Relaxed point defects in MgSiN2 (Pna21)

Each is one defect in a periodic cell, named by the atoms that it adds and removes. Nearby atoms may have rearranged, and its site needn't be the most stable one. Unless it was free, the lattice is the bulk crystal's, which may come from another functional.

One interstitial H atom (HMg8N16Si8, net moment 1 μB), relaxed in r2SCAN with the lattice free:
33
Lattice="-5.2858 -0.0004 -5.0056 0.0009 -6.4558 5.0041 -10.5641 -12.9149 10.0022" pbc="T T T"
N -5.536 -3.853 -0.697
N -3.215 -2.232 -0.387
Mg -4.837 -5.667 0.008
N -7.668 -7.078 1.796
N -4.707 -5.454 2.12
N -2.075 -4.227 2.162
Mg -8.384 -8.88 2.518
Mg -5.734 -7.257 2.497
Si -3.027 -5.655 2.587
N -10.803 -10.275 4.273
N -2.904 -5.848 4.312
N -8.497 -8.673 4.63
N -5.859 -7.489 4.595
Mg -10.124 -12.116 4.993
Mg -7.476 -10.477 5.004
Si -4.906 -8.882 5.062
Si -2.271 -7.273 5.071
H -11.838 -11.995 5.838
N -12.969 -13.544 6.815
N -5.023 -9.064 6.792
N -9.972 -11.906 7.135
N -7.338 -10.696 7.118
Mg -13.662 -15.366 7.503
Mg -11.015 -13.704 7.51
Si -8.287 -12.109 7.564
Si -5.647 -10.487 7.56
N -8.201 -12.313 9.291
N -11.143 -13.914 9.625
Mg -12.743 -16.938 9.991
Si -10.188 -15.325 10.067
Si -7.539 -13.714 10.074
N -10.314 -15.537 11.799
Si -10.927 -16.955 12.582
